Relaxed crystal structures

LuNi4Cd (F-43m), relaxed in r2SCAN+rVV10:
{"group": "F-43m", "cell": {"a": 6.872}, "sites": [["Lu", "4a", 0, 0, 0], ["Ni", "16e", 0.6242, 0.6242, 0.6242], ["Cd", "4c", 0.25, 0.25, 0.25]]}

LaMgNi4 (F-43m), relaxed in r2SCAN+rVV10:
{"group": "F-43m", "cell": {"a": 7.051}, "sites": [["La", "4a", 0, 0, 0], ["Ni", "16e", 0.6231, 0.6231, 0.6231], ["Mg", "4c", 0.25, 0.25, 0.25]]}

YbMgNi4 (F-43m), relaxed in r2SCAN+rVV10:
{"group": "F-43m", "cell": {"a": 6.879}, "sites": [["Yb", "4a", 0, 0, 0], ["Ni", "16e", 0.6242, 0.6242, 0.6242], ["Mg", "4c", 0.25, 0.25, 0.25]]}

YNi4In (F-43m), relaxed in r2SCAN+rVV10:
{"group": "F-43m", "cell": {"a": 6.961}, "sites": [["Y", "4a", 0, 0, 0], ["Ni", "16e", 0.6238, 0.6238, 0.6238], ["In", "4c", 0.25, 0.25, 0.25]]}

CaLaNi4 (F-43m), relaxed in r2SCAN+rVV10:
{"group": "F-43m", "cell": {"a": 7.172}, "sites": [["La", "4a", 0, 0, 0], ["Ni", "16e", 0.6244, 0.6244, 0.6244], ["Ca", "4c", 0.25, 0.25, 0.25]]}

SrLaNi4 (F-43m), relaxed in r2SCAN+rVV10:
{"group": "F-43m", "cell": {"a": 7.279}, "sites": [["La", "4a", 0, 0, 0], ["Ni", "16e", 0.6253, 0.6253, 0.6253], ["Sr", "4c", 0.25, 0.25, 0.25]]}

CaYbNi4 (F-43m), relaxed in r2SCAN+rVV10:
{"group": "F-43m", "cell": {"a": 7.052}, "sites": [["Yb", "4a", 0, 0, 0], ["Ni", "16e", 0.6253, 0.6253, 0.6253], ["Ca", "4c", 0.25, 0.25, 0.25]]}

LaNi4Pb (F-43m), relaxed in r2SCAN+rVV10:
{"group": "F-43m", "cell": {"a": 7.191}, "sites": [["La", "4a", 0, 0, 0], ["Ni", "16e", 0.6237, 0.6237, 0.6237], ["Pb", "4c", 0.25, 0.25, 0.25]]}

CeMgNi4 (F-43m), relaxed in r2SCAN+rVV10:
{"group": "F-43m", "cell": {"a": 6.936}, "sites": [["Ce", "4a", 0, 0, 0], ["Ni", "16e", 0.6236, 0.6236, 0.6236], ["Mg", "4c", 0.25, 0.25, 0.25]]}

LaYNi4 (F-43m), relaxed in r2SCAN+rVV10:
{"group": "F-43m", "cell": {"a": 7.185}, "sites": [["La", "4a", 0, 0, 0], ["Ni", "16e", 0.6243, 0.6243, 0.6243], ["Y", "4c", 0.25, 0.25, 0.25]]}
